Relaxed surfaces of Nb3Sb (Pm-3n)

Miller indices refer to the conventional cell with roughly a = 5.3 Å. A slab's termination, or an adsorbate's site, needn't be the most stable one. Unless it was free, the lattice is the bulk crystal's, which may come from another functional.

A (211) slab (24 Nb and 8 Sb atoms), relaxed in RPBE:
32
Lattice="7.5293 0 0 0 9.2214 0 0 0 22.3873" pbc="T T F"
Nb 1.036 2.378 7.727
Nb 6.494 6.989 7.727
Sb 3.842 1.42 7.78
Sb 3.687 6.031 7.78
Nb 5.8 3.658 8.043
Nb 1.73 8.269 8.043
Nb 6.727 0.835 8.586
Nb 0.803 5.446 8.586
Nb 2.769 3.803 9.47
Nb 4.761 8.413 9.47
Nb 1.839 0.802 10.009
Nb 5.69 5.412 10.009
Sb 7.525 3.125 10.293
Sb 0.004 7.736 10.293
Nb 4.723 2.298 10.573
Nb 2.806 6.909 10.573
Nb 6.571 0.776 11.814
Nb 0.959 5.387 11.814
Sb 3.761 4.559 12.094
Sb 3.768 9.17 12.094
Nb 1.925 2.272 12.378
Nb 5.604 6.883 12.378
Nb 6.533 3.882 12.918
Nb 0.996 8.493 12.918
Nb 4.567 2.239 13.802
Nb 2.962 6.849 13.802
Nb 2.035 4.026 14.344
Nb 5.494 8.637 14.344
Sb 7.452 1.654 14.607
Sb 0.078 6.265 14.607
Nb 2.729 0.695 14.66
Nb 4.8 5.306 14.66

A (211) slab with H added as an adsorbate (1 H, 24 Nb and 8 Sb atoms), relaxed in RPBE with the first 16 atoms held:
33
Lattice="7.5293 0 0 0 9.2214 0 0 0 22.3873" pbc="T T F"
Sb 3.842 1.42 6.53
Nb 1.036 2.378 6.477
Sb 3.687 6.031 6.53
Nb 6.494 6.989 6.477
Nb 5.8 3.658 6.793
Nb 1.73 8.269 6.793
Nb 6.727 0.835 7.336
Nb 0.803 5.446 7.336
Nb 2.769 3.803 8.22
Nb 4.761 8.413 8.22
Nb 1.839 0.802 8.759
Nb 5.69 5.412 8.759
Sb 7.525 3.125 9.043
Sb 0.004 7.736 9.043
Nb 4.723 2.298 9.323
Nb 2.806 6.909 9.323
Nb 0.96 5.381 10.548
Nb 6.571 0.781 10.561
Sb 3.767 4.567 10.841
Sb 3.772 9.182 10.838
Nb 1.927 2.283 11.135
Nb 5.61 6.892 11.124
Nb 6.52 3.87 11.655
Nb 1.009 8.494 11.654
Nb 2.984 6.866 12.544
Nb 4.555 2.239 12.582
Nb 2.072 4.044 13.121
Nb 5.476 8.64 13.097
Sb 7.453 1.654 13.347
Sb 0.091 6.248 13.325
Nb 2.708 0.652 13.41
Nb 4.819 5.311 13.425
H 3.836 3.617 14.006
